Relaxed structures: amorphous Sc0.8Sn0.2O1.6 on 4H-SiC

The learned potential PET-MAD made the insulator by melting and quenching. DFT then relaxed each cell, the stacks only partly.

A periodic stack with two interfaces, and hydrogen caps where the channel is cut (C120H24O76Sc32Si120Sn8), relaxed in r2SCAN:
380
Lattice="9.2284 5.328 0 -9.2284 5.328 0 0 0 46.3667" pbc="T T T"
Si -0.007 5.348 0
Si -1.569 8.024 0.071
C -4.597 4.451 0.547
C -0.008 1.78 0.62
C 3.047 1.769 0.55
C -1.548 4.438 0.614
C 1.516 4.438 0.635
C 4.581 4.439 0.632
C -3.113 7.109 0.626
C 3.056 7.098 0.624
C 6.126 7.102 0.602
C 1.52 9.77 0.621
C 7.669 4.462 0.659
C -0.024 7.104 0.659
Si -3.083 1.782 2.488
Si 0.001 1.785 2.494
Si 3.071 1.779 2.462
Si -7.691 4.449 2.493
Si -1.544 4.447 2.491
Si 1.536 4.443 2.503
Si 4.608 4.445 2.498
Si -4.609 4.452 2.455
Si 7.687 4.452 2.519
Si -3.088 7.107 2.495
Si 0 7.108 2.519
Si 3.076 7.107 2.493
C -1.538 0.888 3.142
C 1.538 0.888 3.142
C -6.152 3.552 3.142
C -3.076 3.552 3.142
C 0 3.552 3.142
C 3.076 3.552 3.142
C 6.152 3.552 3.142
C -4.614 6.216 3.142
C -1.538 6.216 3.142
C 1.538 6.216 3.142
C 4.614 6.216 3.142
C 0 8.88 3.142
Si -1.538 0.888 5.036
Si 1.538 0.888 5.036
Si -6.152 3.552 5.036
Si -3.076 3.552 5.036
Si 0 3.552 5.036
Si 3.076 3.552 5.036
Si 6.152 3.552 5.036
Si -4.614 6.216 5.036
Si -1.538 6.216 5.036
Si 1.538 6.216 5.036
Si 4.614 6.216 5.036
Si 0 8.88 5.036
C -3.076 1.776 5.666
C 0 1.776 5.666
C 3.076 1.776 5.666
C -7.69 4.44 5.666
C -4.614 4.44 5.666
C -1.538 4.44 5.666
C 1.538 4.44 5.666
C 4.614 4.44 5.666
C 7.69 4.44 5.666
C -3.076 7.104 5.666
C 0 7.104 5.666
C 3.076 7.104 5.666
Si -3.076 1.776 7.554
Si 0 1.776 7.554
Si 3.076 1.776 7.554
Si -7.69 4.44 7.554
Si -4.614 4.44 7.554
Si -1.538 4.44 7.554
Si 1.538 4.44 7.554
Si 4.614 4.44 7.554
Si 7.69 4.44 7.554
Si -3.076 7.104 7.554
Si 0 7.104 7.554
Si 3.076 7.104 7.554
C 0 0 8.178
C -4.614 2.664 8.178
C -1.538 2.664 8.178
C 1.538 2.664 8.178
C 4.614 2.664 8.178
C -6.152 5.328 8.178
C -3.076 5.328 8.178
C 0 5.328 8.178
C 3.076 5.328 8.178
C 6.152 5.328 8.178
C -1.538 7.992 8.178
C 1.538 7.992 8.178
Si 0 0 10.071
Si -4.614 2.664 10.071
Si -1.538 2.664 10.071
Si 1.538 2.664 10.071
Si 4.614 2.664 10.071
Si -6.152 5.328 10.071
Si -3.076 5.328 10.071
Si 0 5.328 10.071
Si 3.076 5.328 10.071
Si 6.152 5.328 10.071
Si -1.538 7.992 10.071
Si 1.538 7.992 10.071
C -3.076 1.776 10.702
C 0 1.776 10.702
C 3.076 1.776 10.702
C -7.69 4.44 10.702
C -4.614 4.44 10.702
C -1.538 4.44 10.702
C 1.538 4.44 10.702
C 4.614 4.44 10.702
C 7.69 4.44 10.702
C -3.076 7.104 10.702
C 0 7.104 10.702
C 3.076 7.104 10.702
H -3.076 1.776 11.772
H 0 1.776 11.772
H 3.076 1.776 11.772
H -7.69 4.44 11.772
H -4.614 4.44 11.772
H -1.538 4.44 11.772
H 1.538 4.44 11.772
H 4.614 4.44 11.772
H 7.69 4.44 11.772
H -3.076 7.104 11.772
H 0 7.104 11.772
H 3.076 7.104 11.772
H -3.076 1.776 15.632
H 0 1.776 15.632
H 3.076 1.776 15.632
H -7.69 4.44 15.632
H -4.614 4.44 15.632
H -1.538 4.44 15.632
H 1.538 4.44 15.632
H 4.614 4.44 15.632
H 7.69 4.44 15.632
H -3.076 7.104 15.632
H 0 7.104 15.632
H 3.076 7.104 15.632
C -3.076 1.776 16.702
C 0 1.776 16.702
C 3.076 1.776 16.702
C -7.69 4.44 16.702
C -4.614 4.44 16.702
C -1.538 4.44 16.702
C 1.538 4.44 16.702
C 4.614 4.44 16.702
C 7.69 4.44 16.702
C -3.076 7.104 16.702
C 0 7.104 16.702
C 3.076 7.104 16.702
Si 0 0 17.333
Si -4.614 2.664 17.333
Si -1.538 2.664 17.333
Si 1.538 2.664 17.333
Si 4.614 2.664 17.333
Si -6.152 5.328 17.333
Si -3.076 5.328 17.333
Si 0 5.328 17.333
Si 3.076 5.328 17.333
Si 6.152 5.328 17.333
Si -1.538 7.992 17.333
Si 1.538 7.992 17.333
C 0 0 19.227
C -4.614 2.664 19.227
C -1.538 2.664 19.227
C 1.538 2.664 19.227
C 4.614 2.664 19.227
C -6.152 5.328 19.227
C -3.076 5.328 19.227
C 0 5.328 19.227
C 3.076 5.328 19.227
C 6.152 5.328 19.227
C -1.538 7.992 19.227
C 1.538 7.992 19.227
Si -3.076 1.776 19.85
Si 0 1.776 19.85
Si 3.076 1.776 19.85
Si -7.69 4.44 19.85
Si -4.614 4.44 19.85
Si -1.538 4.44 19.85
Si 1.538 4.44 19.85
Si 4.614 4.44 19.85
Si 7.69 4.44 19.85
Si -3.076 7.104 19.85
Si 0 7.104 19.85
Si 3.076 7.104 19.85
C -3.076 1.776 21.738
C 0 1.776 21.738
C 3.076 1.776 21.738
C -7.69 4.44 21.738
C -4.614 4.44 21.738
C -1.538 4.44 21.738
C 1.538 4.44 21.738
C 4.614 4.44 21.738
C 7.69 4.44 21.738
C -3.076 7.104 21.738
C 0 7.104 21.738
C 3.076 7.104 21.738
Si -1.538 0.888 22.369
Si 1.538 0.888 22.369
Si -6.152 3.552 22.369
Si -3.076 3.552 22.369
Si 0 3.552 22.369
Si 3.076 3.552 22.369
Si 6.152 3.552 22.369
Si -4.614 6.216 22.369
Si -1.538 6.216 22.369
Si 1.538 6.216 22.369
Si 4.614 6.216 22.369
Si 0 8.88 22.369
C -1.538 0.888 24.262
C 1.538 0.888 24.262
C -6.152 3.552 24.262
C -3.076 3.552 24.262
C 0 3.552 24.262
C 3.076 3.552 24.262
C 6.152 3.552 24.262
C -4.614 6.216 24.262
C -1.538 6.216 24.262
C 1.538 6.216 24.262
C 4.614 6.216 24.262
C 0 8.88 24.262
Si -3.07 1.782 24.897
Si 0.003 1.772 24.886
Si -4.612 4.439 24.895
Si -1.536 4.442 24.916
Si 1.542 4.442 24.9
Si 4.615 4.442 24.907
Si 7.695 4.442 24.903
Si -6.151 7.1 24.888
Si -3.07 7.101 24.892
Si 0.002 7.098 24.924
Si 3.077 7.108 24.9
Si 1.542 9.761 24.895
C -3.049 1.785 26.779
C 0.028 1.759 26.757
C -4.601 4.429 26.778
C -1.524 4.432 26.829
C 1.559 4.432 26.789
C 4.624 4.438 26.808
C -6.14 7.085 26.771
C -3.054 7.089 26.757
C 0.012 7.082 26.841
C 3.089 7.107 26.779
C 1.56 9.738 26.778
C -1.512 9.772 26.79
Si -1.491 2.646 27.422
Si 1.557 2.65 27.366
Si -4.594 2.659 27.404
Si -9.179 5.315 27.4
Si -6.138 5.303 27.394
Si -3.08 5.325 27.427
Si 3.084 5.347 27.431
Si 6.176 5.339 27.396
Si -4.585 7.968 27.379
Si -1.538 7.998 27.443
Si 0.026 5.293 27.467
Si 1.554 7.975 27.451
O -4.585 2.65 29.049
O 1.586 2.613 29.028
O -9.054 5.292 29.041
O 6.179 5.46 29.022
O -4.574 7.831 28.998
O -1.637 8.031 29.049
O -1.32 2.561 29.056
O 0.148 5.151 29.127
O -6.153 5.273 29.052
O -3.193 5.346 29.07
O 3.054 5.508 29.068
O 1.554 7.961 29.116
Sc 3.19 1.844 30.235
Sc 4.664 6.237 30.278
Sc -2.858 7.058 30.264
Sn 0.136 3.293 30.381
Sc -4.498 4.257 30.445
Sc 7.843 5.718 30.35
Sc 1.492 6.214 30.442
Sc 1.502 9.591 30.428
O -1.026 2.068 31.484
O 1.875 2.646 31.544
O -6.038 5.37 31.465
O 6.193 5.564 31.522
O -4.352 7.833 31.5
O -0.166 9.836 31.475
O 3.175 5.527 31.624
O -1.329 7.019 31.648
O -4.462 2.582 31.669
O 0.448 4.812 31.706
O -3.343 5.297 31.675
O 1.575 7.832 31.823
Sc -2.647 2.019 32.764
Sn -0.261 8.289 32.822
Sc 5.453 4.258 32.878
Sn 2.121 4.062 32.966
Sn -1.845 5.558 33.024
Sc -4.964 6.521 32.993
Sc 3.299 7.158 33.143
O -1.988 9.099 33.634
O 3.869 3.233 33.729
O -2 3.737 33.82
O 5.008 6.182 33.765
O 2.245 5.736 34.086
O -3.266 6.52 34.057
O -0.437 6.541 34.082
O -1.794 1.206 34.428
O 0.872 3.506 34.492
O 0.57 9.133 34.462
O 3.339 8.27 34.871
O -5.502 6.172 35.029
Sc 8.174 4.8 35.216
Sc 0.677 5.425 35.282
Sc -0.748 2.676 35.419
Sc 5.658 6.348 35.694
Sc -3.956 7.712 35.652
Sc -4.926 4.372 35.793
O 0.431 1.048 35.969
O 5.942 4.366 35.996
Sc 1.576 8.531 36.102
Sc -6.864 6.668 36.51
O -0.441 4.411 36.743
O 1.33 6.602 36.8
O -3.405 3.698 36.877
O -6.54 4.625 36.907
O -1.869 1.45 36.99
O 3.748 2.828 36.965
O -0.375 9.301 37.043
O -2.791 6.894 37.086
O 4.669 6.409 37.398
Sc -2.125 5.049 37.755
Sc -0.217 0.571 37.946
Sc 4.607 4.466 37.852
Sc -1.552 8.145 38.258
O 1.512 1.467 38.378
Sc -3.13 2.15 38.476
Sn 0.962 5.522 38.475
O -0.854 6.334 38.849
O 6.208 4.046 39.011
O 2.901 4.763 38.997
O -2.364 3.833 39.411
O -1.344 1.286 39.545
O 0.563 3.807 39.478
O 1.654 6.949 39.694
Sn 2.374 2.738 39.797
O -0.58 9.116 39.951
O 5.288 6.429 40.231
Sc -0.919 3.054 40.529
Sn 6.949 5.105 40.639
Sc 3.337 6.263 40.709
Sn 0.503 7.757 41.136
O 2.424 8.017 41.855
O 3.048 4.895 42.105
O 0.174 5.96 42.133
O 0.194 3.227 42.218
O 5.994 4.249 42.189
O 8.061 5.975 42.202
O -0.863 8.227 42.476
Sc 1.318 4.654 43.218
Sc 4.511 4.403 43.535
Sc 7.636 4.413 43.533
Sc -0.192 1.837 43.583
Sc -1.257 6.489 43.599
Sc 2.958 8.736 43.685
O 1.363 2.797 44.646
O -6.243 5.172 44.637
O -2.771 5.539 44.632
O -1.557 2.631 44.713
O 4.571 2.778 44.662
O 2.975 5.22 44.707
O 6.072 5.205 44.725
O 0.043 5.412 44.74
O 9.101 5.373 44.72
O 1.508 7.984 44.739
O 4.467 7.951 44.666
O -1.55 8.074 44.831
Si -6.175 5.333 46.233
Si -3.045 5.388 46.209
Si -0.02 0.017 46.348
Si -1.57 2.684 46.309
Si 1.505 2.707 46.266
Si 4.59 2.693 46.265
Si 3.039 5.34 46.323
Si 6.113 5.334 46.347
Si 1.507 8.001 46.343
Si 4.59 8.001 46.269

A periodic stack with two interfaces, and hydrogen caps where the channel is cut (C120H24O76Sc32Si120Sn8), relaxed in r2SCAN:
380
Lattice="9.2284 5.328 0 -9.2284 5.328 0 0 0 46.0932" pbc="T T T"
Si -3.064 5.261 0.013
Si 1.543 7.94 0.012
Si -1.533 7.959 0.031
Si 0.028 10.633 0.028
C 0.032 1.75 0.607
C -4.604 4.393 0.645
C -1.523 4.39 0.638
C 1.542 4.408 0.59
C 4.627 4.403 0.615
C -6.142 7.088 0.596
C -3.069 7.059 0.609
C 0.002 7.075 0.645
C 3.081 7.06 0.617
C 6.168 7.075 0.606
C -1.522 9.741 0.631
C 1.562 9.731 0.62
Si -3.073 1.775 2.493
Si 0.008 1.778 2.498
Si 3.076 1.78 2.486
Si -7.685 4.436 2.506
Si -4.612 4.433 2.511
Si -1.536 4.432 2.509
Si 1.54 4.434 2.485
Si 4.616 4.436 2.495
Si -3.078 7.099 2.502
Si 0.001 7.102 2.517
Si 3.078 7.098 2.503
Si -1.536 9.767 2.51
C -1.538 0.888 3.142
C 1.538 0.888 3.142
C -6.152 3.552 3.142
C -3.076 3.552 3.142
C 0 3.552 3.142
C 3.076 3.552 3.142
C 6.152 3.552 3.142
C -4.614 6.216 3.142
C -1.538 6.216 3.142
C 1.538 6.216 3.142
C 4.614 6.216 3.142
C 0 8.88 3.142
Si -1.538 0.888 5.036
Si 1.538 0.888 5.036
Si -6.152 3.552 5.036
Si -3.076 3.552 5.036
Si 0 3.552 5.036
Si 3.076 3.552 5.036
Si 6.152 3.552 5.036
Si -4.614 6.216 5.036
Si -1.538 6.216 5.036
Si 1.538 6.216 5.036
Si 4.614 6.216 5.036
Si 0 8.88 5.036
C -3.076 1.776 5.666
C 0 1.776 5.666
C 3.076 1.776 5.666
C -7.69 4.44 5.666
C -4.614 4.44 5.666
C -1.538 4.44 5.666
C 1.538 4.44 5.666
C 4.614 4.44 5.666
C 7.69 4.44 5.666
C -3.076 7.104 5.666
C 0 7.104 5.666
C 3.076 7.104 5.666
Si -3.076 1.776 7.554
Si 0 1.776 7.554
Si 3.076 1.776 7.554
Si -7.69 4.44 7.554
Si -4.614 4.44 7.554
Si -1.538 4.44 7.554
Si 1.538 4.44 7.554
Si 4.614 4.44 7.554
Si 7.69 4.44 7.554
Si -3.076 7.104 7.554
Si 0 7.104 7.554
Si 3.076 7.104 7.554
C 0 0 8.178
C -4.614 2.664 8.178
C -1.538 2.664 8.178
C 1.538 2.664 8.178
C 4.614 2.664 8.178
C -6.152 5.328 8.178
C -3.076 5.328 8.178
C 0 5.328 8.178
C 3.076 5.328 8.178
C 6.152 5.328 8.178
C -1.538 7.992 8.178
C 1.538 7.992 8.178
Si 0 0 10.071
Si -4.614 2.664 10.071
Si -1.538 2.664 10.071
Si 1.538 2.664 10.071
Si 4.614 2.664 10.071
Si -6.152 5.328 10.071
Si -3.076 5.328 10.071
Si 0 5.328 10.071
Si 3.076 5.328 10.071
Si 6.152 5.328 10.071
Si -1.538 7.992 10.071
Si 1.538 7.992 10.071
C -3.076 1.776 10.702
C 0 1.776 10.702
C 3.076 1.776 10.702
C -7.69 4.44 10.702
C -4.614 4.44 10.702
C -1.538 4.44 10.702
C 1.538 4.44 10.702
C 4.614 4.44 10.702
C 7.69 4.44 10.702
C -3.076 7.104 10.702
C 0 7.104 10.702
C 3.076 7.104 10.702
H -3.076 1.776 11.772
H 0 1.776 11.772
H 3.076 1.776 11.772
H -7.69 4.44 11.772
H -4.614 4.44 11.772
H -1.538 4.44 11.772
H 1.538 4.44 11.772
H 4.614 4.44 11.772
H 7.69 4.44 11.772
H -3.076 7.104 11.772
H 0 7.104 11.772
H 3.076 7.104 11.772
H -3.076 1.776 15.632
H 0 1.776 15.632
H 3.076 1.776 15.632
H -7.69 4.44 15.632
H -4.614 4.44 15.632
H -1.538 4.44 15.632
H 1.538 4.44 15.632
H 4.614 4.44 15.632
H 7.69 4.44 15.632
H -3.076 7.104 15.632
H 0 7.104 15.632
H 3.076 7.104 15.632
C -3.076 1.776 16.702
C 0 1.776 16.702
C 3.076 1.776 16.702
C -7.69 4.44 16.702
C -4.614 4.44 16.702
C -1.538 4.44 16.702
C 1.538 4.44 16.702
C 4.614 4.44 16.702
C 7.69 4.44 16.702
C -3.076 7.104 16.702
C 0 7.104 16.702
C 3.076 7.104 16.702
Si 0 0 17.333
Si -4.614 2.664 17.333
Si -1.538 2.664 17.333
Si 1.538 2.664 17.333
Si 4.614 2.664 17.333
Si -6.152 5.328 17.333
Si -3.076 5.328 17.333
Si 0 5.328 17.333
Si 3.076 5.328 17.333
Si 6.152 5.328 17.333
Si -1.538 7.992 17.333
Si 1.538 7.992 17.333
C 0 0 19.227
C -4.614 2.664 19.227
C -1.538 2.664 19.227
C 1.538 2.664 19.227
C 4.614 2.664 19.227
C -6.152 5.328 19.227
C -3.076 5.328 19.227
C 0 5.328 19.227
C 3.076 5.328 19.227
C 6.152 5.328 19.227
C -1.538 7.992 19.227
C 1.538 7.992 19.227
Si -3.076 1.776 19.85
Si 0 1.776 19.85
Si 3.076 1.776 19.85
Si -7.69 4.44 19.85
Si -4.614 4.44 19.85
Si -1.538 4.44 19.85
Si 1.538 4.44 19.85
Si 4.614 4.44 19.85
Si 7.69 4.44 19.85
Si -3.076 7.104 19.85
Si 0 7.104 19.85
Si 3.076 7.104 19.85
C -3.076 1.776 21.738
C 0 1.776 21.738
C 3.076 1.776 21.738
C -7.69 4.44 21.738
C -4.614 4.44 21.738
C -1.538 4.44 21.738
C 1.538 4.44 21.738
C 4.614 4.44 21.738
C 7.69 4.44 21.738
C -3.076 7.104 21.738
C 0 7.104 21.738
C 3.076 7.104 21.738
Si -1.538 0.888 22.369
Si 1.538 0.888 22.369
Si -6.152 3.552 22.369
Si -3.076 3.552 22.369
Si 0 3.552 22.369
Si 3.076 3.552 22.369
Si 6.152 3.552 22.369
Si -4.614 6.216 22.369
Si -1.538 6.216 22.369
Si 1.538 6.216 22.369
Si 4.614 6.216 22.369
Si 0 8.88 22.369
C -1.538 0.888 24.262
C 1.538 0.888 24.262
C -6.152 3.552 24.262
C -3.076 3.552 24.262
C 0 3.552 24.262
C 3.076 3.552 24.262
C 6.152 3.552 24.262
C -4.614 6.216 24.262
C -1.538 6.216 24.262
C 1.538 6.216 24.262
C 4.614 6.216 24.262
C 0 8.88 24.262
Si -3.079 1.785 24.911
Si -0.006 1.788 24.907
Si 3.074 1.786 24.904
Si -4.613 4.449 24.927
Si -1.539 4.448 24.907
Si 4.611 4.447 24.914
Si -7.688 4.45 24.909
Si 1.539 4.453 24.908
Si 7.689 4.452 24.9
Si -3.081 7.112 24.91
Si -0.002 7.112 24.91
Si 3.074 7.114 24.904
C -3.095 1.798 26.792
C -0.026 1.81 26.781
C 3.062 1.804 26.77
C -7.691 4.466 26.779
C -4.612 4.464 26.827
C -1.549 4.461 26.776
C 1.535 4.475 26.78
C 4.602 4.458 26.808
C 7.679 4.472 26.768
C -3.096 7.133 26.797
C -0.021 7.128 26.789
C 3.063 7.133 26.766
Si 0.006 0.05 27.433
Si 1.508 2.716 27.421
Si 4.581 2.692 27.441
Si 6.143 5.368 27.436
Si -1.548 8.046 27.415
Si 1.519 8.037 27.444
Si -4.644 2.696 27.464
Si -1.562 2.712 27.454
Si -6.166 5.38 27.474
Si -3.062 5.375 27.472
Si -0.001 5.368 27.46
Si 3.058 5.391 27.459
O -0.04 0.033 29.026
O 1.506 2.714 29.019
O 1.536 8 29.035
O -1.649 8.151 29.043
O 4.549 2.69 29.117
O -1.702 2.783 29.079
O -0.036 5.302 29.053
O 6.141 5.383 29.085
O -6.151 5.504 29.068
O -2.927 5.483 29.093
O 3.143 5.472 29.072
O 4.558 7.944 29.088
Sc 2.708 1.79 30.196
Sc -3.137 1.87 30.35
Sc -1.315 4.507 30.311
Sc -2.95 7.237 30.298
Sc 2.851 7.394 30.345
Sc -1.316 9.891 30.261
Sc 4.396 4.477 30.395
O 6.156 3.684 31.338
O -3.034 3.614 31.422
O -1.694 6.258 31.447
O 4.446 6.272 31.362
O 2.99 3.565 31.458
O 7.388 6.135 31.455
O -6.177 3.795 31.564
Sn -4.555 5.013 31.725
O -0.162 8.998 31.718
O 1.611 1.254 31.803
O 1.735 6.587 31.872
O -0.465 3.928 32.065
Sc -7.79 4.704 32.348
Sc -0.103 7.092 32.297
Sc 1.27 3.122 32.551
Sc 6.748 5.091 33.011
Sc 3.23 5.873 33.095
Sc -2.16 3.66 33.33
O -4.028 4.602 33.687
O 1.922 4.548 34.033
O 4.996 5.081 33.994
O -2.519 1.855 34.2
O 0.194 2.524 34.29
O -7.301 4.545 34.263
O 8.295 5.003 34.305
O 3.569 7.412 34.315
O -0.179 7.512 34.298
O -1.315 4.928 34.918
Sc -5.473 4.046 35.028
Sn 0.579 4.16 35.401
Sn 5.09 6.558 35.391
Sc 0.418 9.23 35.398
Sc -0.942 1.315 35.45
Sn -1.058 6.67 35.842
O -3.997 3.087 36.218
O 0.569 5.772 36.656
O 3.674 5.925 36.729
O 0.113 0.136 36.765
O -0.114 2.977 36.834
O 6.386 5.807 36.85
O -1.339 8.298 36.808
O -5.612 5.133 36.863
O 1.769 8.528 36.884
Sc 2.034 6.769 37.724
Sc -4.411 3.936 37.899
Sc -7.371 5.097 37.939
Sc 7.879 4.87 38.167
Sn 4.746 5.644 38.401
Sn 0.19 2.811 38.764
O 1.807 1.73 38.878
O 2.939 4.854 38.933
O 4.335 7.546 38.988
O -1.248 1.563 39.114
O 0.242 9.676 39.178
O -3.196 4.365 39.432
O 6.216 5.022 39.545
O 1.453 6.97 39.649
O 0.018 4.534 39.723
O -6.278 4.686 39.708
Sn 1.876 5.101 40.628
Sc 1.19 8.708 40.588
Sc -4.852 3.575 40.747
Sc -1.876 4.864 40.808
Sc -6.624 6.7 40.757
Sc 6.817 6.691 40.769
O 1.61 3.16 41.56
O -1.474 3.171 41.782
O 3.58 5.055 41.818
O -5.121 7.331 41.898
O 5.218 7.374 41.867
O -3.747 4.732 41.986
O -7.83 5.886 42.038
O 2.792 8.568 42.011
O 7.949 5.964 42.11
O -1.78 6.466 42.097
O 1.358 6.192 42.229
O 0.007 8.733 42.325
Sc 0.098 2.101 42.822
Sc -3.691 6.476 43.026
Sc 3.409 6.731 42.975
Sc 3.189 3.481 43.09
Sc -3.04 3.289 43.302
Sn -0.159 6.913 43.255
Sc -7.457 4.427 43.357
Sc 7.745 4.533 43.379
O 1.561 2.662 44.342
O -1.437 2.591 44.424
O 3.149 5.226 44.429
O 6.238 5.217 44.448
O -4.576 7.917 44.405
O 4.606 7.871 44.441
O -3.09 5.126 44.483
O -6.075 5.266 44.467
O -0.109 5.355 44.473
O 1.5 7.883 44.451
O -1.52 7.966 44.461
O 0.071 10.609 44.464
Si 1.555 2.644 45.995
Si -4.595 7.962 46.045
Si -1.502 2.622 46.062
Si -6.11 5.307 46.079
Si -0.01 5.303 46.084
Si 3.093 5.285 46.057
Si 6.157 5.297 46.056
Si 4.614 7.948 46.079
